Relaxed structures from a DFT study of a C vacancy near the interface of SiO2 on 4H-SiC(11-20)

They can include metastable forms and reference structures, such as a clean host or a free molecule. Learned potentials proposed many of the starting structures, and made any amorphous part.

A periodic cell (C79H4O57Si106, charge -1, net moment 1 μB), relaxed in r2SCAN:
246
Lattice="10.6618 0 0 0 10.0772 0 0.455 0.5969 26.1351" pbc="T T T"
C 8.133 2.091 0.53
C 2.848 2.038 0.624
C 6.45 9.495 0.608
Si 2.844 0.117 0.729
Si 8.16 0.185 0.722
Si 4.591 5.152 0.741
C 4.578 7.042 0.669
C 10.083 7.194 0.744
Si 6.367 7.597 0.662
Si 1.05 2.602 0.799
Si 6.353 2.693 0.784
C 0.959 4.5 0.792
C 6.36 4.565 0.824
Si 9.949 5.326 0.795
C 1.129 9.481 0.802
Si 1.207 7.64 0.914
Si 5.468 0.114 2.165
Si 3.713 2.614 2.235
Si 9.053 2.704 2.152
C 7.307 7.08 2.209
Si 9.079 7.752 2.237
C 9.073 9.639 2.231
Si 0.197 0.144 2.277
C 0.152 2.028 2.288
C 5.486 2.005 2.265
C 3.701 4.505 2.254
C 9.054 4.595 2.275
Si 1.935 5.133 2.31
Si 7.275 5.198 2.313
Si 3.748 7.696 2.271
C 3.713 9.582 2.308
C 2.009 7.004 2.395
Si 8.16 0.177 3.746
C 8.152 2.068 3.723
C 4.662 7.032 3.742
Si 6.407 7.709 3.744
C 6.428 9.587 3.674
C 2.825 2.02 3.801
Si 1.048 2.644 3.827
Si 6.368 2.658 3.788
C 1.034 4.536 3.835
C 6.372 4.544 3.814
Si 4.601 5.165 3.781
Si 9.93 5.196 3.815
C 9.93 7.097 3.79
Si 1.054 7.711 3.845
C 1.07 9.582 3.837
Si 2.936 10.153 4.155
Si 5.44 0.128 5.174
Si 3.735 7.751 5.218
Si 0.117 0.154 5.329
C 0.125 2.051 5.345
C 5.469 2.056 5.315
Si 3.688 2.694 5.316
Si 9.021 2.687 5.295
C 3.698 4.58 5.324
C 9.022 4.574 5.336
Si 1.922 5.205 5.349
Si 7.246 5.201 5.334
C 7.257 7.097 5.305
Si 9.024 7.731 5.312
C 9 9.619 5.301
C 1.93 7.093 5.362
Si 2.672 0.26 6.698
Si 8.093 0.179 6.821
C 8.115 2.072 6.839
Si 6.339 2.691 6.845
Si 4.572 5.229 6.844
C 4.574 7.129 6.817
Si 6.343 7.74 6.822
C 6.309 9.621 6.795
C 2.762 2.143 6.869
Si 0.997 2.715 6.878
C 1.006 4.596 6.881
C 6.345 4.585 6.865
Si 9.9 5.224 6.862
C 9.902 7.115 6.857
Si 1.019 7.745 6.868
C 0.936 9.623 6.893
Si 3.671 7.762 8.333
C 3.64 9.646 8.281
Si 5.415 10.265 8.327
C 5.435 2.083 8.386
C 10.76 2.081 8.417
Si 3.657 2.721 8.38
Si 8.991 2.704 8.384
C 3.68 4.609 8.394
C 9.003 4.593 8.395
Si 1.902 5.23 8.403
Si 7.229 5.225 8.39
C 1.903 7.123 8.402
C 7.229 7.119 8.372
Si 9.002 7.747 8.38
C 8.963 9.633 8.384
Si 10.739 10.263 8.4
C 2.765 2.081 9.906
C 8.092 2.084 9.927
Si 0.991 2.709 9.948
Si 6.317 2.706 9.927
C 1.01 4.597 9.947
C 6.338 4.597 9.934
Si 4.564 5.237 9.918
Si 9.897 5.228 9.919
C 4.565 7.131 9.882
C 9.901 7.123 9.92
Si 1.011 7.752 9.925
Si 6.339 7.752 9.896
C 0.982 9.642 9.934
C 6.303 9.64 9.896
Si 2.76 10.267 9.86
Si 8.08 10.265 9.908
Si 3.644 2.7 11.431
C 7.254 7.127 11.435
Si 3.68 7.738 11.411
C 3.646 9.626 11.425
Si 5.411 10.272 11.434
C 5.42 2.087 11.479
C 10.748 2.101 11.517
Si 8.978 2.711 11.46
C 3.675 4.585 11.461
C 9.012 4.599 11.458
Si 1.908 5.231 11.476
Si 7.234 5.229 11.458
C 1.906 7.125 11.46
Si 9.026 7.756 11.451
C 8.977 9.643 11.45
Si 10.756 10.278 11.471
C 2.712 2.056 12.917
C 4.625 7.058 12.893
Si 6.359 7.76 12.944
C 8.06 2.068 13
Si 6.306 2.708 13.032
C 6.355 4.592 13.021
Si 4.574 5.181 13.001
Si 9.926 5.251 12.97
C 9.929 7.134 13.004
Si 1.05 7.764 13.007
C 0.973 9.64 13.013
C 6.277 9.65 12.977
Si 8.058 10.247 12.981
Si 2.74 10.253 12.967
Si 0.994 2.744 13.064
C 1.058 4.642 13.055
Si 3.543 2.614 14.439
Si 8.949 2.75 14.447
Si 3.835 7.7 14.39
C 9.012 4.631 14.483
Si 7.261 5.322 14.496
C 2.052 7.226 14.532
C 7.236 7.182 14.499
Si 8.996 7.724 14.525
C 3.697 9.542 14.464
C 8.962 9.579 14.467
Si 10.674 10.235 14.516
C 5.331 2.059 14.562
C 10.695 2.055 14.594
C 3.702 4.519 14.597
Si 1.968 5.346 14.601
Si 5.423 10.241 14.568
H 8.469 9.956 15.371
H 2.851 2.105 15.639
O 4.734 7.288 15.735
O 0.936 5.079 15.833
O 3.027 9.511 15.789
O 6.172 9.489 15.832
O 5.457 2.712 15.878
O 6.411 5.032 15.866
Si 9.989 5.335 15.916
O 9.674 6.946 15.857
O 0.53 9.476 15.874
O 0.314 2.45 16.005
O 8.426 2.361 15.975
Si 4.968 4.301 15.994
Si 6.272 7.842 15.97
Si 1.764 8.427 15.956
Si 9.66 2.828 16.951
O 9.577 4.449 17.226
O 1.668 7.62 17.345
O 4.35 4.615 17.445
O 6.922 7.513 17.43
O 9.662 2.093 18.356
Si 1.754 7.787 18.946
Si 7.169 8.131 18.922
Si 4.563 4.261 18.999
O 8.625 8.861 18.98
O 3.34 8.01 19.209
O 5.872 9.081 19.165
O 4.034 2.781 19.288
O 6.13 4.31 19.367
O 0.656 8.916 19.353
O 3.677 10.408 19.624
O 1.421 6.468 19.835
Si 9.319 2.112 19.932
O 3.751 5.284 19.923
Si 4.414 9.019 19.862
Si 9.858 9.199 20.005
O 7.194 7.082 20.146
O 7.767 2.44 20.19
Si 3.314 1.734 20.257
O 1.729 2.017 20.261
O 9.707 0.655 20.459
Si 6.878 3.693 20.669
O 10.175 3.198 20.76
Si 2.474 5.7 20.815
Si 1.001 2.98 21.338
O 7.748 4.867 21.332
O 1.738 4.413 21.435
O 9.77 8.391 21.39
O 4.603 8.65 21.421
Si 7.192 6.355 21.596
O 3.75 1.756 21.808
O 5.803 3.256 21.77
O 3.035 6.618 22.029
O 5.676 6.37 22.179
Si 4.424 7.377 22.406
Si 5.027 2.187 22.685
O 8.148 6.997 22.726
O 1.038 2.28 22.804
Si 9.036 8.343 22.827
O 5.955 0.914 22.967
O 8.041 9.574 23.115
Si 7.24 0.649 23.922
O 8.123 2.014 23.926
O 4.421 7.911 23.921
O 10.181 8.27 23.973
O 4.56 2.848 24.065
O 10.08 3.754 24.067
Si 0.892 3.102 24.196
O 2.267 3.973 24.362
O 7.625 4.539 24.438
Si 8.68 3.284 24.767
Si 3.672 3.612 25.166
Si 3.993 8.334 25.418
Si 10.35 8.962 25.426
O 6.522 10.442 25.366
O 4.349 5.049 25.548
Si 7.789 5.765 25.52
O 7.468 7.387 25.458
O 9.187 10.091 25.524
O 1.011 9.941 25.567
O 3.925 9.969 25.568
O 0.784 2.423 25.662
H 6.05 2.852 25.747
O 9.401 5.626 25.693
O 2.502 7.723 25.718
H 1.948 5.493 26.06

A periodic cell (C79H4O57Si106, charge -1, net moment 1 μB), relaxed in r2SCAN:
246
Lattice="10.6618 0 0 0 10.0772 0 0.455 0.5969 26.1351" pbc="T T T"
C 8.138 2.129 0.515
Si 2.847 0.163 0.609
C 2.851 2.09 0.582
C 6.473 9.533 0.593
Si 8.178 0.224 0.708
Si 4.595 5.204 0.726
C 4.579 7.09 0.659
C 10.077 7.233 0.741
Si 6.371 7.638 0.659
Si 1.05 2.642 0.778
Si 6.359 2.737 0.765
C 0.955 4.538 0.781
C 6.361 4.609 0.811
Si 9.945 5.363 0.79
C 1.135 9.518 0.766
Si 1.206 7.676 0.901
Si 5.497 0.158 2.122
Si 9.051 2.738 2.14
C 3.735 9.624 2.138
C 5.49 2.05 2.243
Si 3.722 2.681 2.192
C 3.706 4.569 2.242
C 7.288 7.125 2.218
Si 9.07 7.786 2.238
C 9.078 9.672 2.23
Si 0.211 0.177 2.26
C 0.15 2.058 2.264
C 9.046 4.632 2.268
Si 1.932 5.17 2.299
Si 7.266 5.244 2.309
Si 3.746 7.731 2.264
C 2.006 7.041 2.383
Si 8.149 0.204 3.748
C 2.826 2.073 3.735
C 8.151 2.099 3.71
C 6.392 9.632 3.68
Si 3.068 0.16 3.808
Si 1.043 2.671 3.798
Si 6.37 2.711 3.772
C 1.028 4.556 3.819
C 6.359 4.598 3.805
Si 4.58 5.232 3.799
Si 9.928 5.223 3.81
C 4.607 7.134 3.805
C 9.93 7.129 3.784
Si 1.064 7.732 3.844
Si 6.376 7.755 3.766
C 1.149 9.618 3.822
Si 5.303 0.252 5.119
Si 0.164 0.164 5.321
C 0.137 2.055 5.325
C 5.483 2.122 5.296
Si 3.691 2.696 5.293
Si 9.026 2.695 5.287
C 3.682 4.584 5.324
C 9.021 4.584 5.329
Si 1.906 5.193 5.349
Si 7.243 5.221 5.335
C 7.249 7.116 5.308
Si 9.021 7.741 5.316
C 9.022 9.631 5.291
C 1.872 7.061 5.372
Si 3.595 7.822 5.373
Si 8.071 0.175 6.8
C 2.798 2.026 6.825
C 8.118 2.068 6.828
Si 6.345 2.697 6.843
Si 6.315 7.744 6.821
C 6.245 9.629 6.755
Si 2.826 10.123 6.835
Si 1.026 2.663 6.866
C 1.014 4.555 6.882
C 6.345 4.586 6.866
Si 4.564 5.214 6.855
Si 9.903 5.204 6.864
C 4.559 7.099 6.859
C 9.888 7.099 6.864
Si 0.999 7.719 6.88
C 0.986 9.601 6.88
C 5.447 2.06 8.385
C 10.772 2.057 8.41
Si 3.663 2.665 8.364
Si 8.999 2.684 8.379
C 3.676 4.562 8.395
C 9.003 4.575 8.395
Si 1.903 5.197 8.406
Si 7.226 5.216 8.391
C 1.9 7.094 8.412
C 7.217 7.114 8.375
Si 3.68 7.718 8.393
Si 8.99 7.731 8.383
C 3.668 9.596 8.442
C 8.961 9.618 8.368
Si 5.425 10.241 8.353
Si 10.757 10.243 8.389
C 2.769 2.051 9.91
C 8.101 2.061 9.925
Si 0.996 2.682 9.949
Si 6.325 2.682 9.929
C 6.343 4.572 9.936
Si 4.565 5.194 9.928
Si 9.897 5.205 9.922
C 4.57 7.084 9.921
C 9.895 7.102 9.924
Si 1.008 7.724 9.935
Si 6.339 7.727 9.911
C 0.98 9.615 9.943
C 6.318 9.616 9.912
Si 2.763 10.236 9.933
Si 8.092 10.242 9.912
C 1.01 4.571 9.951
Si 3.647 2.673 11.437
C 7.257 7.101 11.446
Si 3.681 7.708 11.439
C 5.425 2.062 11.483
C 10.752 2.075 11.52
Si 8.983 2.687 11.461
C 3.676 4.555 11.471
C 9.014 4.575 11.462
Si 1.909 5.204 11.482
Si 7.236 5.204 11.463
C 1.905 7.098 11.471
Si 9.027 7.732 11.459
C 3.651 9.597 11.482
C 8.981 9.618 11.457
Si 5.416 10.246 11.451
Si 10.757 10.252 11.479
C 2.715 2.03 12.926
C 4.627 7.03 12.916
C 8.063 2.043 13.001
Si 6.309 2.683 13.038
C 6.358 4.566 13.026
Si 4.576 5.154 13.01
Si 9.929 5.226 12.974
C 9.931 7.109 13.011
Si 1.051 7.739 13.018
Si 6.361 7.735 12.955
C 0.974 9.615 13.023
C 6.282 9.626 12.992
Si 2.742 10.226 13.006
Si 8.061 10.222 12.988
Si 0.997 2.719 13.067
C 1.06 4.617 13.06
Si 3.546 2.589 14.446
Si 8.951 2.726 14.448
Si 3.838 7.676 14.412
C 9.016 4.606 14.487
Si 7.265 5.296 14.501
C 2.054 7.202 14.545
C 7.241 7.157 14.507
Si 8.999 7.699 14.531
C 3.698 9.518 14.5
C 8.965 9.554 14.475
Si 10.675 10.211 14.522
C 5.335 2.035 14.57
C 10.697 2.031 14.596
C 3.704 4.493 14.603
Si 1.97 5.321 14.607
Si 5.427 10.217 14.584
H 8.47 9.93 15.378
H 2.855 2.076 15.645
O 0.939 5.053 15.84
O 4.741 7.26 15.753
O 3.042 9.469 15.832
O 6.181 9.464 15.844
O 5.456 2.69 15.886
O 6.417 5.005 15.87
Si 9.992 5.31 15.921
O 9.679 6.921 15.863
O 0.539 9.461 15.879
O 8.428 2.336 15.976
O 0.317 2.427 16.006
Si 4.97 4.28 15.996
Si 6.279 7.816 15.978
Si 1.763 8.401 15.97
Si 9.662 2.803 16.951
O 9.578 4.423 17.23
O 4.348 4.609 17.44
O 6.936 7.488 17.435
O 1.647 7.595 17.358
O 9.666 2.064 18.354
Si 7.174 8.125 18.919
Si 4.564 4.273 18.997
Si 1.742 7.79 18.953
O 8.622 8.87 18.975
O 3.325 8.028 19.209
O 5.87 9.065 19.152
O 4.024 2.801 19.299
O 6.133 4.323 19.358
O 0.649 8.925 19.355
O 3.709 10.422 19.63
O 1.412 6.476 19.85
Si 9.319 2.109 19.928
O 3.757 5.311 19.91
Si 4.418 9.018 19.858
Si 9.85 9.204 20.005
O 7.207 7.086 20.15
O 7.768 2.448 20.176
Si 3.318 1.74 20.26
O 1.728 1.996 20.259
O 9.697 0.656 20.475
O 10.18 3.201 20.744
Si 6.884 3.703 20.656
Si 2.477 5.703 20.809
Si 1.003 2.976 21.323
O 7.761 4.871 21.326
O 1.753 4.402 21.412
O 9.757 8.387 21.386
O 4.611 8.639 21.415
Si 7.196 6.355 21.596
O 3.744 1.774 21.813
O 5.804 3.271 21.752
O 3.035 6.611 22.031
O 5.676 6.353 22.164
Si 4.43 7.363 22.397
Si 5.026 2.214 22.677
O 8.133 7.011 22.735
O 1.034 2.296 22.799
Si 9.024 8.356 22.823
O 5.954 0.943 22.967
O 8.038 9.596 23.107
Si 7.245 0.68 23.911
O 8.125 2.047 23.911
O 4.436 7.886 23.915
O 4.562 2.902 24.045
O 10.079 3.793 24.046
O 10.17 8.285 23.967
Si 0.89 3.142 24.174
O 2.26 4.025 24.332
O 7.627 4.576 24.429
Si 8.682 3.32 24.75
Si 3.668 3.674 25.135
Si 3.989 8.358 25.388
Si 10.341 8.987 25.413
O 3.893 9.999 25.445
O 6.528 10.479 25.359
O 4.347 5.105 25.531
Si 7.793 5.805 25.509
O 7.476 7.428 25.456
O 1.001 9.967 25.542
O 9.193 10.132 25.505
O 0.788 2.461 25.64
H 6.054 2.894 25.729
O 9.404 5.661 25.682
O 2.501 7.747 25.709
H 1.94 5.534 26.049

A periodic cell (C79H4O57Si106), relaxed in r2SCAN:
246
Lattice="10.6618 0 0 0 10.0772 0 0.455 0.5969 26.1351" pbc="T T T"
C 8.08 2.086 0.527
Si 2.766 0.12 0.591
C 2.799 2.039 0.588
C 4.521 7.031 0.62
C 6.384 9.49 0.622
Si 8.078 0.185 0.718
Si 4.547 5.143 0.709
C 10.012 7.196 0.737
Si 6.31 7.596 0.652
C 1.042 9.484 0.743
Si 0.997 2.602 0.768
Si 6.309 2.698 0.778
C 0.907 4.499 0.771
C 6.317 4.571 0.817
Si 9.895 5.324 0.78
Si 1.139 7.638 0.871
Si 9.002 2.706 2.142
C 3.654 9.565 2.131
Si 0.076 0.146 2.213
Si 5.412 0.123 2.183
Si 3.679 2.6 2.203
C 3.658 4.496 2.236
C 7.232 7.1 2.22
Si 3.699 7.667 2.196
Si 9.005 7.751 2.228
C 8.95 9.638 2.246
C 0.103 2.026 2.267
C 5.451 2.01 2.271
C 9.003 4.597 2.265
Si 1.891 5.124 2.277
Si 7.226 5.212 2.307
C 1.955 6.999 2.352
C 8.121 2.078 3.734
C 4.597 7.055 3.709
C 0.963 9.566 3.736
Si 2.782 10.015 3.727
Si 8.074 0.189 3.797
C 2.811 1.936 3.792
Si 1.018 2.623 3.804
Si 6.345 2.678 3.792
C 1.009 4.517 3.809
C 6.338 4.565 3.813
Si 4.561 5.172 3.761
Si 9.894 5.186 3.799
C 9.874 7.086 3.77
Si 0.98 7.683 3.796
Si 6.34 7.729 3.771
C 6.247 9.616 3.807
Si 3.587 7.784 5.111
Si 0.149 0.163 5.302
C 0.127 2.052 5.339
C 5.475 2.118 5.347
Si 3.687 2.691 5.306
Si 9.015 2.697 5.301
C 3.672 4.581 5.301
C 9.012 4.584 5.334
Si 1.896 5.189 5.323
Si 7.235 5.222 5.332
C 1.867 7.071 5.314
C 7.238 7.117 5.307
Si 9.012 7.737 5.313
C 9.013 9.629 5.314
Si 5.371 0.252 5.466
Si 4.56 5.27 6.817
C 9.921 7.133 6.848
C 4.536 7.217 6.753
Si 1.049 7.748 6.849
Si 6.345 7.768 6.83
C 1.138 9.639 6.803
Si 8.15 0.199 6.857
Si 2.988 0.266 6.861
C 2.81 2.131 6.867
C 8.132 2.094 6.853
Si 1.023 2.705 6.871
Si 6.358 2.737 6.878
C 1.022 4.59 6.872
C 6.343 4.629 6.872
Si 9.914 5.232 6.859
C 6.383 9.648 6.889
Si 0.196 0.2 8.376
Si 5.499 0.204 8.428
C 0.146 2.09 8.413
C 5.475 2.102 8.414
Si 3.703 2.745 8.395
Si 9.029 2.718 8.393
C 3.705 4.636 8.384
C 9.028 4.609 8.394
Si 1.922 5.241 8.4
Si 7.251 5.248 8.399
C 1.928 7.136 8.389
C 7.249 7.142 8.373
Si 3.7 7.774 8.355
Si 9.036 7.76 8.381
C 9.066 9.649 8.379
C 3.727 9.654 8.434
C 2.809 2.102 9.919
C 8.142 2.098 9.934
C 1.042 4.611 9.944
C 6.374 4.613 9.941
Si 4.6 5.249 9.926
Si 9.928 5.242 9.925
C 4.606 7.14 9.886
C 9.934 7.137 9.919
Si 1.048 7.762 9.928
Si 6.384 7.764 9.918
C 1.045 9.655 9.936
C 6.388 9.653 9.949
Si 2.818 10.285 9.944
Si 8.166 10.281 9.928
Si 1.033 2.724 9.958
Si 6.365 2.725 9.954
C 7.297 7.138 11.447
Si 3.722 7.75 11.426
C 5.465 2.102 11.497
C 10.795 2.114 11.521
Si 3.689 2.718 11.45
Si 9.024 2.725 11.472
C 3.714 4.6 11.464
C 9.051 4.612 11.462
Si 1.946 5.244 11.48
Si 7.274 5.241 11.472
C 1.946 7.138 11.459
Si 9.069 7.767 11.464
C 3.704 9.64 11.478
C 9.036 9.654 11.466
Si 5.471 10.287 11.479
Si 10.808 10.291 11.481
C 2.756 2.069 12.929
C 4.667 7.07 12.899
C 8.105 2.08 13.003
C 6.396 4.604 13.028
Si 4.615 5.193 13.01
Si 9.968 5.264 12.978
C 9.972 7.146 13.009
Si 1.091 7.776 13.015
Si 6.403 7.772 12.961
C 1.021 9.653 13.019
C 6.329 9.662 13.009
Si 2.787 10.266 13.01
Si 8.108 10.259 13
Si 6.352 2.721 13.053
Si 1.038 2.758 13.075
C 1.099 4.655 13.055
Si 3.874 7.711 14.401
Si 3.588 2.625 14.454
Si 8.993 2.763 14.451
C 9.055 4.642 14.487
Si 7.304 5.331 14.506
C 2.092 7.237 14.535
C 7.28 7.19 14.507
Si 9.04 7.733 14.537
C 3.74 9.552 14.501
C 9.01 9.588 14.481
Si 10.719 10.249 14.523
C 5.377 2.069 14.582
C 10.737 2.068 14.6
C 3.743 4.53 14.597
Si 2.009 5.357 14.606
Si 5.47 10.25 14.602
H 8.518 9.965 15.386
H 2.888 2.113 15.648
O 4.774 7.281 15.734
O 0.978 5.082 15.834
O 3.085 9.495 15.832
O 5.483 2.724 15.897
O 6.452 5.035 15.87
Si 10.033 5.341 15.927
O 9.719 6.952 15.863
O 0.585 9.498 15.875
O 6.216 9.487 15.857
O 8.459 2.372 15.969
O 0.348 2.456 16.012
Si 5.002 4.317 16.001
Si 6.309 7.838 15.979
Si 1.801 8.43 15.97
Si 9.688 2.83 16.956
O 9.616 4.451 17.231
O 1.658 7.614 17.346
O 4.361 4.64 17.436
O 6.945 7.482 17.431
O 9.666 2.079 18.351
Si 1.723 7.767 18.949
Si 7.157 8.111 18.922
Si 4.541 4.256 18.987
O 8.599 8.863 18.98
O 5.847 9.043 19.146
O 3.972 2.786 19.249
O 3.302 8 19.225
O 6.106 4.277 19.364
O 0.624 8.887 19.369
O 3.685 10.405 19.607
O 1.386 6.431 19.811
Si 9.303 2.097 19.922
O 3.738 5.283 19.913
Si 4.395 9.003 19.852
Si 9.826 9.189 20.009
O 7.186 7.059 20.142
Si 3.279 1.725 20.222
O 1.688 1.978 20.237
O 7.748 2.412 20.171
O 9.694 0.646 20.464
Si 6.86 3.66 20.658
O 10.149 3.192 20.75
Si 2.445 5.675 20.79
Si 0.976 2.954 21.313
O 7.726 4.837 21.326
O 1.73 4.377 21.413
O 9.697 8.382 21.394
O 4.588 8.63 21.411
Si 7.154 6.319 21.581
O 3.7 1.769 21.779
O 5.795 3.218 21.767
O 2.988 6.603 22.007
O 5.629 6.321 22.139
Si 4.389 7.34 22.367
Si 4.975 2.175 22.664
O 8.079 6.97 22.735
O 0.999 2.263 22.788
Si 8.955 8.323 22.821
O 5.867 0.884 22.982
O 7.957 9.546 23.143
Si 7.153 0.63 23.93
O 8.039 1.992 23.936
O 4.389 7.849 23.893
O 4.506 2.851 24.041
O 10.015 3.727 24.048
O 10.099 8.242 23.968
Si 0.834 3.09 24.167
O 2.2 3.979 24.346
O 7.567 4.529 24.436
Si 8.617 3.268 24.75
Si 3.615 3.622 25.126
Si 3.925 8.31 25.355
Si 10.266 8.946 25.404
O 3.818 9.95 25.443
O 6.43 10.448 25.39
O 4.299 5.049 25.523
Si 7.747 5.763 25.503
O 7.435 7.388 25.465
O 0.936 9.916 25.512
O 9.119 10.086 25.535
O 0.735 2.413 25.64
O 9.357 5.613 25.676
O 2.437 7.704 25.687
H 5.99 2.855 25.752
H 1.887 5.49 26.034

A periodic cell (C79H4O57Si106), relaxed in r2SCAN:
246
Lattice="10.6618 0 0 0 10.0772 0 0.455 0.5969 26.1351" pbc="T T T"
C 8.139 2.157 0.508
Si 2.844 0.202 0.585
C 2.854 2.129 0.569
C 6.474 9.563 0.587
Si 8.18 0.254 0.699
Si 6.362 2.769 0.748
Si 4.597 5.243 0.72
C 4.579 7.13 0.674
C 10.075 7.261 0.742
Si 6.372 7.669 0.659
Si 1.049 2.672 0.762
C 0.953 4.569 0.778
C 6.36 4.64 0.804
Si 9.942 5.392 0.783
C 1.137 9.548 0.754
Si 1.204 7.705 0.895
Si 5.5 0.193 2.101
Si 9.048 2.764 2.126
C 3.732 9.665 2.13
Si 0.208 0.203 2.24
C 5.488 2.083 2.232
Si 3.729 2.735 2.163
C 3.71 4.62 2.244
C 7.28 7.15 2.226
Si 9.07 7.808 2.237
C 9.081 9.695 2.225
C 0.149 2.084 2.252
C 9.043 4.657 2.264
Si 1.928 5.2 2.292
Si 7.263 5.27 2.302
Si 3.735 7.771 2.27
C 2.003 7.07 2.383
Si 8.161 0.228 3.736
Si 3.011 0.274 3.719
C 2.82 2.136 3.702
C 8.149 2.122 3.701
C 6.404 9.655 3.658
Si 1.028 2.703 3.783
Si 6.369 2.738 3.756
C 1.025 4.581 3.815
C 6.347 4.632 3.803
Si 9.923 5.24 3.806
Si 4.567 5.271 3.816
C 9.934 7.148 3.787
Si 1.068 7.744 3.843
Si 6.377 7.78 3.775
C 1.163 9.639 3.813
C 4.574 7.225 3.863
Si 5.382 0.257 5.093
Si 0.16 0.168 5.313
C 0.137 2.057 5.309
C 5.485 2.121 5.281
Si 3.696 2.696 5.276
Si 9.024 2.701 5.281
C 3.681 4.585 5.331
C 9.02 4.588 5.324
Si 7.243 5.226 5.336
C 7.248 7.123 5.311
Si 9.023 7.742 5.318
C 9.023 9.634 5.283
Si 1.905 5.192 5.352
C 1.875 7.072 5.381
Si 3.593 7.796 5.504
C 6.244 9.621 6.745
Si 8.081 0.17 6.8
C 2.821 1.942 6.78
C 8.122 2.061 6.821
Si 6.351 2.686 6.844
Si 6.327 7.73 6.835
Si 1.032 2.631 6.851
C 1.023 4.532 6.878
C 6.35 4.572 6.864
Si 4.57 5.183 6.873
Si 9.903 5.184 6.867
C 4.576 7.063 6.905
C 9.881 7.08 6.866
Si 0.981 7.693 6.895
C 0.967 9.575 6.876
Si 2.787 10.019 6.852
C 5.455 2.038 8.38
C 10.78 2.038 8.4
Si 3.671 2.62 8.355
Si 9.003 2.668 8.38
C 3.673 4.522 8.392
C 9.006 4.557 8.395
Si 1.903 5.17 8.413
Si 7.23 5.197 8.397
C 1.899 7.07 8.416
C 7.221 7.097 8.38
Si 3.683 7.681 8.43
Si 8.992 7.712 8.393
C 3.671 9.564 8.436
C 8.96 9.601 8.364
Si 5.43 10.223 8.356
Si 10.751 10.226 8.399
C 2.771 2.024 9.9
C 8.106 2.041 9.921
Si 6.33 2.661 9.934
C 6.346 4.55 9.935
Si 4.566 5.16 9.938
Si 9.898 5.185 9.928
C 4.572 7.052 9.938
C 9.896 7.081 9.926
Si 1.007 7.7 9.946
Si 6.341 7.703 9.922
C 0.979 9.592 9.94
C 6.317 9.593 9.908
Si 2.76 10.212 9.939
Si 8.092 10.223 9.916
Si 0.998 2.661 9.951
C 1.011 4.548 9.952
Si 3.649 2.649 11.438
C 5.427 2.04 11.48
C 10.755 2.053 11.516
Si 8.985 2.666 11.465
C 3.675 4.529 11.473
C 9.015 4.554 11.462
Si 1.909 5.181 11.489
Si 7.237 5.182 11.471
C 1.905 7.075 11.476
C 7.257 7.08 11.451
Si 3.681 7.681 11.455
Si 9.027 7.711 11.467
C 3.651 9.573 11.476
C 8.98 9.597 11.456
Si 5.416 10.225 11.455
Si 10.756 10.231 11.485
C 2.716 2.007 12.921
C 4.627 7.008 12.924
C 8.065 2.023 12.999
Si 6.311 2.662 13.042
C 6.358 4.545 13.027
Si 4.576 5.131 13.018
Si 9.929 5.205 12.98
C 9.931 7.089 13.013
Si 1.05 7.717 13.027
Si 6.361 7.713 12.964
C 0.974 9.593 13.022
C 6.281 9.604 12.991
Si 2.741 10.205 13.008
Si 8.06 10.202 12.992
Si 0.998 2.698 13.07
C 1.06 4.595 13.062
Si 3.546 2.568 14.448
Si 3.837 7.655 14.423
Si 8.953 2.705 14.451
C 9.016 4.586 14.489
Si 7.266 5.275 14.506
C 7.24 7.136 14.512
Si 8.998 7.678 14.538
C 3.698 9.497 14.5
C 8.964 9.534 14.475
Si 10.674 10.192 14.525
C 5.335 2.014 14.572
C 10.698 2.011 14.595
C 3.703 4.471 14.604
Si 1.97 5.3 14.614
C 2.053 7.182 14.55
Si 5.426 10.197 14.589
H 8.469 9.912 15.378
H 2.847 2.05 15.639
O 0.938 5.03 15.842
O 4.742 7.24 15.759
O 6.182 9.444 15.844
O 3.04 9.452 15.829
O 5.451 2.668 15.888
O 6.416 4.981 15.871
Si 9.992 5.29 15.928
O 9.68 6.901 15.864
O 0.537 9.441 15.879
O 8.428 2.313 15.974
O 0.317 2.408 16.002
Si 4.968 4.26 16.002
Si 6.28 7.797 15.988
Si 1.761 8.382 15.978
Si 9.662 2.78 16.952
O 9.575 4.401 17.231
O 4.343 4.6 17.439
O 6.939 7.472 17.441
O 1.643 7.583 17.367
O 9.67 2.042 18.354
Si 7.175 8.121 18.923
Si 4.562 4.29 19.002
Si 1.736 7.801 18.962
O 8.621 8.87 18.971
O 5.87 9.06 19.147
O 3.317 8.05 19.211
O 4.021 2.823 19.32
O 6.133 4.346 19.356
O 0.644 8.938 19.352
O 3.734 10.44 19.639
Si 9.315 2.109 19.926
O 3.758 5.34 19.903
O 1.408 6.494 19.869
Si 4.422 9.026 19.86
Si 9.845 9.211 20.003
O 7.767 2.462 20.165
O 7.21 7.094 20.164
Si 3.318 1.749 20.268
O 1.725 1.99 20.26
O 9.681 0.658 20.487
Si 6.887 3.718 20.648
O 10.18 3.205 20.735
Si 2.48 5.714 20.812
Si 1.003 2.982 21.311
O 7.764 4.876 21.336
O 1.761 4.404 21.404
O 9.751 8.389 21.383
O 4.614 8.641 21.417
Si 7.199 6.36 21.605
O 5.803 3.281 21.742
O 3.732 1.79 21.827
O 3.04 6.611 22.046
O 5.681 6.357 22.182
Si 4.434 7.368 22.399
Si 5.023 2.236 22.671
O 1.029 2.313 22.796
O 8.132 7.018 22.752
Si 9.021 8.366 22.818
O 5.946 0.962 22.972
O 8.037 9.608 23.112
Si 7.244 0.698 23.9
O 8.126 2.065 23.908
O 4.444 7.9 23.921
O 4.57 2.939 24.04
O 10.079 3.824 24.044
O 10.168 8.301 23.967
Si 0.889 3.168 24.16
O 2.254 4.06 24.327
O 7.623 4.599 24.428
Si 8.681 3.344 24.733
Si 3.668 3.715 25.114
Si 3.992 8.386 25.382
Si 10.34 9.01 25.403
O 3.899 10.027 25.44
O 6.531 10.504 25.358
O 4.341 5.144 25.533
Si 7.793 5.836 25.497
O 7.473 7.46 25.462
O 1.005 9.987 25.534
O 9.198 10.158 25.505
O 0.791 2.487 25.631
H 6.053 2.922 25.718
O 9.402 5.695 25.677
O 2.506 7.773 25.714
H 1.935 5.565 26.044
